Relaxed point defects in HgZn3Se4 (P-43m)

Each is one defect in a periodic cell, named by the atoms that it adds and removes. Nearby atoms may have rearranged, and its site needn't be the most stable one. Unless it was free, the lattice is the bulk crystal's, which may come from another functional.

Zn in place of one Se atom (Hg6Se23Zn19, charge +3, atomic moments summing to 0.5 μB), relaxed in r2SCAN:
48
Lattice="-5.7917 -5.7917 5.7917 -5.7917 5.7917 5.7917 -5.7917 0 -11.5834" pbc="T T T"
Se -7.33 -1.526 -10.02
Se -7.407 1.476 -7.299
Zn -8.425 -2.624 -6.133
Hg -5.651 0.157 -5.912
Zn -8.765 2.864 -5.779
Se -7.312 -1.54 -4.272
Se -10.08 1.502 -4.277
Zn -8.968 -3.226 -3.203
Zn -2.898 -0.01 -2.884
Zn -8.694 0.073 -2.897
Zn -11.566 2.872 -2.95
Zn -5.809 2.867 -2.871
Zn -11.966 -2.605 -2.624
Se -13.079 1.484 -1.589
Se -7.303 -4.28 -1.526
Se -10.063 -1.567 -1.538
Se -15.816 -1.52 -1.545
Se -4.254 -1.525 -1.516
Se -7.317 1.512 -1.514
Se -10.094 4.208 -1.501
Hg -5.79 -0.029 -0.014
Zn -8.664 2.868 0.005
Zn -8.687 -2.929 0.103
Hg -11.679 0.148 0.143
Se -13.087 -1.591 1.469
Se -7.313 -1.523 1.517
Se -10 1.496 1.528
Se -4.315 1.536 1.495
Se -7.347 4.261 1.532
Se -10.072 -4.281 1.57
Zn -2.98 0.016 2.816
Zn -5.813 -2.9 2.871
Zn -8.645 -0.023 2.919
Zn -11.467 2.878 2.885
Zn -5.802 2.885 2.889
Zn -14.219 -0.318 3.139
Se -10.058 -1.541 4.225
Se -4.319 -1.492 4.231
Se -7.332 -4.23 4.26
Se -7.318 1.537 4.264
Hg -6.07 5.521 5.512
Zn -8.746 -2.924 5.783
Hg -5.819 0.034 5.769
Zn -8.679 2.888 5.782
Hg -11.423 -0.176 5.942
Se -7.378 -1.485 7.256
Se -10.078 1.571 7.303
Zn -8.746 0.032 8.63

Zn in place of one Se atom (Hg6Se23Zn19, charge -1, atomic moments summing to 0.6 μB), relaxed in r2SCAN:
48
Lattice="-5.7917 -5.7917 5.7917 -5.7917 5.7917 5.7917 -5.7917 0 -11.5834" pbc="T T T"
Se -7.274 -1.478 -10.086
Se -7.467 1.509 -7.241
Zn -8.562 -2.873 -5.912
Hg -5.715 0.092 -5.871
Zn -8.808 2.994 -5.816
Hg -11.594 -0.021 -5.744
Hg -11.866 -4.823 -4.867
Se -7.206 -1.473 -4.325
Se -10.044 1.514 -4.269
Zn -9.511 -4.134 -4.13
Zn -11.852 -3.004 -2.994
Zn -8.671 -0.058 -2.952
Zn -2.83 -0.043 -2.888
Zn -5.76 2.825 -2.928
Zn -11.551 2.928 -2.945
Zn -14.599 -0.02 -2.766
Se -10.089 -1.709 -1.709
Se -13.012 1.503 -1.602
Se -7.183 -4.292 -1.469
Se -4.248 -1.535 -1.529
Se -7.306 1.469 -1.542
Se -10.008 4.241 -1.512
Se -16.033 -1.297 -1.279
Zn -8.648 -2.923 -0.06
Hg -11.561 -0.092 -0.086
Hg -5.73 0.02 0.029
Zn -8.661 2.851 -0.002
Se -9.969 -4.281 1.518
Se -13.036 -1.602 1.493
Se -7.321 -1.513 1.49
Se -10.059 1.469 1.483
Se -4.261 1.586 1.549
Se -7.275 4.215 1.529
Zn -5.836 -2.904 2.905
Zn -14.325 -0.085 2.948
Zn -2.944 -0.054 2.875
Zn -8.674 -0.002 2.892
Zn -11.554 2.89 2.862
Zn -5.697 3 3.032
Se -10.089 -1.52 4.233
Se -7.292 -4.31 4.281
Se -4.302 -1.524 4.266
Se -7.292 1.523 4.267
Zn -8.702 -2.89 5.71
Zn -8.628 2.921 5.799
Hg -11.488 -0.002 5.91
Se -7.469 -1.438 7.314
Se -10.013 1.588 7.364

Zn in place of one Se atom (Hg6Se23Zn19, charge -3, atomic moments summing to 0.6 μB), loosely relaxed in r2SCAN:
48
Lattice="-5.7917 -5.7917 5.7917 -5.7917 5.7917 5.7917 -5.7917 0 -11.5834" pbc="T T T"
Se -7.395 1.523 -7.415
Hg -5.642 0.176 -5.988
Zn -8.77 2.86 -5.917
Hg -11.596 -0.045 -5.77
Zn -8.706 -2.854 -5.739
Hg -11.189 -5.326 -4.774
Se -7.146 -1.308 -4.362
Se -10.073 1.503 -4.278
Zn -9.385 -3.835 -3.727
Zn -11.673 -3.058 -3.299
Zn -5.864 -2.799 -2.9
Zn -8.667 -0.033 -2.916
Zn -11.702 2.816 -2.932
Zn -5.733 2.786 -2.937
Zn -2.776 0.011 -2.843
Se -7.471 -4.239 -1.709
Se -10.115 -1.512 -1.586
Se -4.263 -1.512 -1.523
Se -13.173 1.498 -1.518
Se -7.309 1.506 -1.506
Se -10.092 4.099 -1.525
Zn -8.653 -2.818 -0.091
Hg -11.546 0.035 -0.033
Hg -5.771 -0.004 0.027
Zn -8.713 2.845 0.046
Se -12.983 -1.746 1.38
Se -9.905 -4.271 1.502
Se -7.317 -1.519 1.541
Se -4.264 1.543 1.517
Se -7.3 4.234 1.508
Se -10.091 1.534 1.604
Zn -14.809 -0.443 2.349
Zn -2.906 -0.083 2.831
Zn -8.718 -0.032 2.923
Zn -5.748 2.936 2.935
Zn -5.854 -2.963 2.963
Se -4.296 -1.516 4.238
Se -10.108 -1.557 4.257
Se -7.324 1.503 4.255
Se -7.188 -4.395 4.417
Se -4.439 4.351 4.396
Zn -8.667 -2.94 5.699
Hg -11.715 0.141 5.691
Zn -8.714 2.858 5.796
Se -7.345 4.224 7.241
Se -7.479 -1.452 7.28
Se -10.108 1.532 7.326
Zn -8.837 -0.038 8.772

One interstitial Zn atom (Hg12Se48Zn37, charge +2), loosely relaxed in r2SCAN:
97
Lattice="5.7917 11.5834 5.7917 5.7917 5.7917 -11.5834 -5.7917 11.5834 -5.7917" pbc="T T T"
Zn 0.01 14.458 -14.464
Se 1.499 15.849 -13.084
Hg 0.01 11.604 -11.598
Zn 2.881 14.458 -11.594
Hg -0.009 17.417 -11.584
Zn 2.908 20.275 -11.468
Se 4.26 10.089 -10.089
Se 1.533 13.103 -10.055
Se 7.302 13.139 -10.069
Se 4.237 15.834 -10.053
Se -1.503 15.858 -10.068
Se 1.514 18.891 -10.028
Se 4.301 21.666 -10.047
Zn -0.005 8.704 -8.676
Zn 5.683 8.695 -8.7
Zn 2.868 11.556 -8.693
Zn 8.682 11.685 -8.685
Zn 0.005 14.472 -8.715
Zn 5.802 14.502 -8.674
Zn 2.912 17.385 -8.674
Zn 0.009 20.289 -8.664
Zn 5.788 20.288 -8.659
Zn 2.91 23.136 -8.647
Se 4.242 13.12 -7.359
Se 4.239 7.321 -7.307
Se 1.509 10.068 -7.299
Se 7.273 10.101 -7.268
Se -1.519 13.111 -7.344
Se 1.543 15.819 -7.331
Se 7.316 15.868 -7.311
Se 4.265 18.907 -7.311
Se 1.52 21.639 -7.288
Se 7.321 21.652 -7.315
Se 4.261 24.698 -7.314
Hg 0.221 17.603 -6.002
Zn -2.909 14.49 -5.902
Zn 2.909 2.921 -5.796
Hg -0.006 5.821 -5.791
Zn -2.882 8.665 -5.785
Zn 2.858 8.686 -5.792
Hg 0.014 11.619 -5.812
Zn 2.921 14.495 -5.781
Zn 8.676 14.5 -5.789
Hg 5.806 17.41 -5.785
Zn 2.922 20.288 -5.775
Zn 8.67 20.28 -5.787
Hg 5.582 11.812 -5.575
Se 1.527 7.317 -4.261
Se 4.251 10.026 -4.257
Se -1.489 10.051 -4.303
Se -4.315 13.061 -4.316
Se 1.559 13.096 -4.277
Se 4.298 15.846 -4.274
Se -1.478 15.898 -4.311
Se 7.316 18.923 -4.257
Se 4.292 21.656 -4.271
Se 7.362 13.116 -4.231
Se 10.044 15.843 -4.224
Se 1.567 18.907 -4.223
Zn 0.016 2.903 -2.92
Zn 2.897 5.774 -2.93
Zn -0.006 8.669 -2.908
Zn -2.895 11.456 -2.911
Zn 2.913 11.589 -2.882
Zn -2.901 14.469 -2.904
Zn 0.114 14.48 -2.886
Zn 5.813 14.498 -2.873
Zn 2.939 17.339 -2.887
Zn 8.653 17.393 -2.887
Zn 0.004 20.286 -2.908
Zn 2.912 23.18 -2.934
Se 1.537 10.04 -1.553
Se 1.504 4.297 -1.541
Se -1.54 7.328 -1.543
Se 4.227 7.331 -1.546
Se -1.484 13.062 -1.485
Se 4.276 13.115 -1.534
Se 1.54 15.869 -1.498
Se 7.316 15.87 -1.507
Se -1.516 18.937 -1.515
Se 4.268 18.906 -1.535
Se 1.571 21.632 -1.544
Hg -0.01 5.842 -0.015
Zn 2.911 8.71 0.018
Hg 5.799 11.615 0.007
Zn 2.928 14.492 -0.01
Hg 0.007 17.42 0
Hg 0.204 11.402 0.201
Se 4.277 10.078 1.525
Se 7.335 13.13 1.522
Se 1.547 13.155 1.543
Se 4.28 15.856 1.518
Se 1.537 18.909 1.535
Zn 2.898 11.592 2.898
Zn 2.901 17.362 2.883
Se 4.254 13.151 4.248
Hg 5.586 11.375 5.582

Se in place of one Hg atom (Hg11Se49Zn36, charge +2), relaxed in r2SCAN:
96
Lattice="5.7917 11.5834 5.7917 5.7917 5.7917 -11.5834 -5.7917 11.5834 -5.7917" pbc="T T T"
Se 0.001 17.37 -17.368
Se 1.49 18.873 -15.883
Zn 0.073 14.442 -14.432
Se 1.514 15.865 -13.078
Hg 0.002 11.609 -11.575
Zn 2.901 14.485 -11.567
Zn 2.883 20.261 -11.578
Zn 2.862 8.739 -11.51
Hg 0.002 17.403 -11.538
Se 4.282 10.099 -10.07
Se -1.519 15.863 -10.052
Se 4.273 15.864 -10.063
Se 4.275 21.632 -10.071
Se 1.53 13.116 -10.049
Se 1.532 18.906 -10.042
Zn -0.01 8.728 -8.665
Zn 5.719 8.733 -8.652
Zn 2.9 11.599 -8.675
Zn -2.86 11.672 -8.727
Zn 0.022 14.51 -8.689
Zn 5.776 14.487 -8.691
Zn 2.901 17.372 -8.688
Zn 5.781 20.266 -8.679
Zn 2.904 23.149 -8.703
Zn 2.854 5.883 -8.649
Se 4.266 7.328 -7.29
Se 7.312 10.04 -7.334
Se 1.532 10.071 -7.311
Se -1.499 13.119 -7.318
Se 4.266 13.122 -7.314
Se 1.527 15.868 -7.301
Se 7.289 15.868 -7.303
Se 4.248 18.916 -7.312
Se 7.327 21.63 -7.307
Se 1.527 21.651 -7.32
Se 4.266 24.705 -7.341
Zn 8.646 14.445 -5.862
Zn -2.861 14.522 -5.864
Zn 2.921 2.935 -5.802
Hg 0.009 5.818 -5.79
Zn 2.894 8.719 -5.769
Hg 0.045 11.612 -5.791
Hg 5.789 11.601 -5.801
Zn 2.894 14.487 -5.789
Hg -0.009 17.392 -5.796
Hg 5.745 17.397 -5.79
Zn 2.875 20.277 -5.789
Zn -2.849 8.652 -5.726
Se 1.534 7.324 -4.261
Se -1.494 10.073 -4.28
Se 4.283 10.078 -4.266
Se 1.541 13.115 -4.26
Se 7.344 13.121 -4.275
Se -1.542 15.831 -4.274
Se 4.265 15.86 -4.266
Se 10.075 15.879 -4.278
Se 7.282 18.919 -4.265
Se 4.239 21.661 -4.255
Se 1.519 18.911 -4.241
Zn 0.075 2.945 -2.928
Zn -2.873 5.782 -2.878
Zn 2.908 5.807 -2.891
Zn 0.015 8.693 -2.891
Zn 5.794 8.696 -2.898
Zn -2.856 11.512 -2.858
Zn 2.895 11.582 -2.891
Zn 0.005 14.47 -2.908
Zn 5.795 14.485 -2.918
Zn 2.881 17.357 -2.887
Zn -0.066 20.237 -2.939
Se 7.328 15.868 -1.553
Se 1.514 4.306 -1.509
Se -1.533 7.34 -1.533
Se 4.27 7.331 -1.526
Se 1.521 10.072 -1.52
Se -1.546 13.112 -1.546
Se 4.272 13.125 -1.545
Se 1.514 15.839 -1.518
Se -1.529 18.878 -1.531
Se 4.246 18.912 -1.529
Se 1.515 21.666 -1.513
Hg 0.003 5.875 0.002
Zn 2.892 8.695 -0.015
Hg 0.001 11.599 0
Hg 5.794 11.606 -0.048
Zn 2.905 14.473 -0.01
Hg 0.001 17.363 -0.001
Se 1.536 7.342 1.536
Se 4.282 10.076 1.495
Se 1.545 13.114 1.544
Se 7.32 13.127 1.489
Se 4.28 15.834 1.535
Se 1.531 18.876 1.528
Zn 2.879 5.78 2.878
Zn 2.86 11.515 2.858
Se 4.296 13.097 4.297

One Zn vacancy (Hg12Se48Zn35, charge -2), relaxed in r2SCAN:
95
Lattice="5.7917 11.5834 5.7917 5.7917 5.7917 -11.5834 -5.7917 11.5834 -5.7917" pbc="T T T"
Hg 0.113 17.494 -17.252
Se 1.525 18.994 -15.734
Zn 2.9 11.581 -14.469
Zn -0.003 14.519 -14.478
Zn 2.868 23.115 -14.411
Se 4.271 13.09 -13.088
Se 1.516 15.882 -13.103
Hg -0.121 17.492 -11.706
Hg 0.017 11.598 -11.598
Zn -2.892 14.479 -11.572
Zn 2.877 14.494 -11.604
Zn 2.857 20.33 -11.621
Hg 5.782 23.186 -11.577
Zn 2.922 8.743 -11.533
Hg 5.667 11.478 -11.464
Se 1.529 13.112 -10.062
Se 4.281 15.834 -10.068
Se -1.503 15.858 -10.078
Se 1.516 18.881 -10.094
Se 4.278 21.63 -10.054
Se 4.292 9.935 -9.953
Se 7.321 24.697 -10.047
Zn 2.915 11.512 -8.765
Zn 5.795 14.437 -8.688
Zn -0.002 14.477 -8.705
Zn 2.878 17.361 -8.727
Zn 5.792 20.252 -8.685
Zn 2.894 23.166 -8.706
Zn 2.914 5.812 -8.618
Zn 8.724 17.363 -8.649
Se 4.261 7.413 -7.43
Se 7.3 9.941 -7.427
Se 1.499 10.053 -7.311
Se -1.529 13.106 -7.34
Se 4.267 13.063 -7.331
Se 1.531 15.839 -7.32
Se 7.318 15.827 -7.317
Se 4.251 18.879 -7.335
Se 10.065 18.886 -7.276
Se 1.517 21.634 -7.33
Se 7.313 21.627 -7.325
Se 4.258 24.695 -7.328
Hg 5.903 11.475 -5.927
Hg 0.013 5.789 -5.787
Zn 2.902 8.6 -5.837
Hg -0.022 11.58 -5.798
Zn 2.918 14.445 -5.818
Zn 8.703 14.484 -5.764
Hg -0.006 17.371 -5.795
Hg 5.808 17.379 -5.8
Zn 2.898 20.266 -5.809
Zn -2.915 14.406 -5.737
Se -1.512 10.024 -4.263
Se 4.276 10.049 -4.322
Se 1.539 13.089 -4.275
Se 7.3 13.083 -4.291
Se -1.499 15.847 -4.266
Se 4.267 15.834 -4.284
Se 10.064 15.88 -4.273
Se 1.541 18.892 -4.266
Se 7.306 18.88 -4.27
Se 4.269 21.637 -4.287
Se 1.528 7.288 -4.241
Zn -2.913 11.607 -2.962
Zn 2.891 5.742 -2.878
Zn 0.002 8.654 -2.88
Zn 5.788 8.68 -2.944
Zn 2.919 11.54 -2.928
Zn 0.004 14.455 -2.905
Zn 5.794 14.456 -2.917
Zn 2.897 17.344 -2.891
Zn 0.018 20.276 -2.888
Zn 5.801 20.265 -2.909
Zn 2.891 23.139 -2.89
Zn 0.004 2.897 -2.838
Se 1.52 4.265 -1.472
Se 4.27 7.31 -1.541
Se 1.537 10.042 -1.523
Se -1.515 13.102 -1.522
Se 4.259 13.09 -1.538
Se 1.521 15.835 -1.511
Se 7.297 15.817 -1.525
Se -1.522 18.914 -1.532
Se 4.266 18.884 -1.538
Se 1.508 21.65 -1.501
Zn 2.886 8.649 0.01
Hg 0.001 11.59 -0.011
Hg 5.799 11.591 0.002
Zn 2.905 14.462 0.007
Zn 2.9 20.264 -0.011
Se 1.525 7.275 1.522
Se 4.272 10.044 1.52
Se 1.546 13.084 1.541
Se 7.315 13.106 1.543
Se 4.274 15.834 1.533

One Hg vacancy (Hg11Se48Zn36, charge -2), relaxed in r2SCAN:
95
Lattice="5.7917 11.5834 5.7917 5.7917 5.7917 -11.5834 -5.7917 11.5834 -5.7917" pbc="T T T"
Se 1.52 15.842 -13.143
Zn 2.878 14.493 -11.601
Hg -0.006 17.375 -11.644
Zn 2.896 20.26 -11.588
Se 4.276 10.036 -10.064
Se 1.523 13.104 -10.062
Se 4.282 15.846 -10.068
Se -1.52 15.851 -10.072
Se 1.526 18.881 -10.064
Se 4.281 21.632 -10.068
Zn 5.867 8.589 -8.791
Zn 5.705 26.142 -8.779
Zn 2.905 11.563 -8.706
Zn -0.023 14.461 -8.679
Zn 5.824 14.498 -8.67
Zn 2.901 17.355 -8.689
Zn 0.002 20.262 -8.694
Zn 5.811 20.266 -8.68
Zn 2.902 23.152 -8.686
Se 4.26 7.313 -7.36
Se 7.315 10.026 -7.341
Se 1.518 10.058 -7.316
Se -1.565 13.104 -7.328
Se 4.275 13.104 -7.329
Se 1.509 15.846 -7.308
Se 7.355 15.847 -7.306
Se 4.27 18.889 -7.317
Se 1.517 21.633 -7.308
Se 7.341 21.619 -7.301
Se 4.266 24.7 -7.335
Zn 8.797 20.176 -5.865
Zn 2.908 8.667 -5.816
Hg -0.052 11.585 -5.805
Hg 5.839 11.59 -5.813
Zn 2.9 14.47 -5.799
Hg -0.014 17.384 -5.752
Hg 5.852 17.39 -5.789
Zn 2.896 20.26 -5.779
Hg 5.781 23.156 -5.812
Zn -2.996 14.378 -5.72
Zn 8.792 14.565 -5.708
Se -4.439 12.931 -4.442
Se 10.236 16.013 -4.438
Se 1.526 7.31 -4.271
Se -1.552 10.047 -4.282
Se 4.281 10.056 -4.289
Se 1.526 13.092 -4.273
Se 7.349 13.113 -4.274
Se -1.542 15.817 -4.279
Se 4.282 15.843 -4.282
Se 7.362 18.899 -4.26
Se 4.256 21.639 -4.257
Se 1.526 18.903 -4.241
Zn -2.991 11.64 -3.004
Zn 8.782 17.273 -2.989
Zn 2.882 5.769 -2.888
Zn -0.015 8.699 -2.916
Zn 2.897 11.562 -2.895
Zn -0.002 14.469 -2.901
Zn 5.808 14.467 -2.905
Zn -2.87 17.363 -2.881
Zn 2.902 17.357 -2.894
Zn 5.801 20.251 -2.919
Zn 0.09 20.355 -2.8
Zn 2.803 23.066 -2.806
Se -1.551 13.09 -1.557
Se 1.525 4.242 -1.52
Se -1.53 7.312 -1.533
Se 4.261 7.314 -1.524
Se 1.519 10.053 -1.515
Se 4.271 13.097 -1.53
Se 1.52 15.839 -1.516
Se 7.329 15.845 -1.541
Se -1.525 18.923 -1.533
Se 4.252 18.907 -1.532
Se 1.357 21.804 -1.354
Zn 2.806 20.349 -0.093
Hg -0.001 5.773 -0.007
Zn 2.916 8.704 0.026
Hg 0.002 11.633 -0.002
Zn 2.905 14.47 0.011
Zn 8.667 14.461 0.005
Hg 0.004 17.431 -0.001
Hg 5.779 17.366 -0.018
Hg 5.802 11.599 0.05
Se 1.535 7.305 1.53
Se 4.289 15.825 1.539
Se 1.534 18.923 1.529
Se 4.286 10.054 1.554
Se 1.557 13.089 1.553
Se 7.327 13.107 1.564
Zn 2.885 17.363 2.873
Zn 3.009 11.647 2.996
Zn 5.722 14.385 3.001
Se 4.448 12.932 4.442
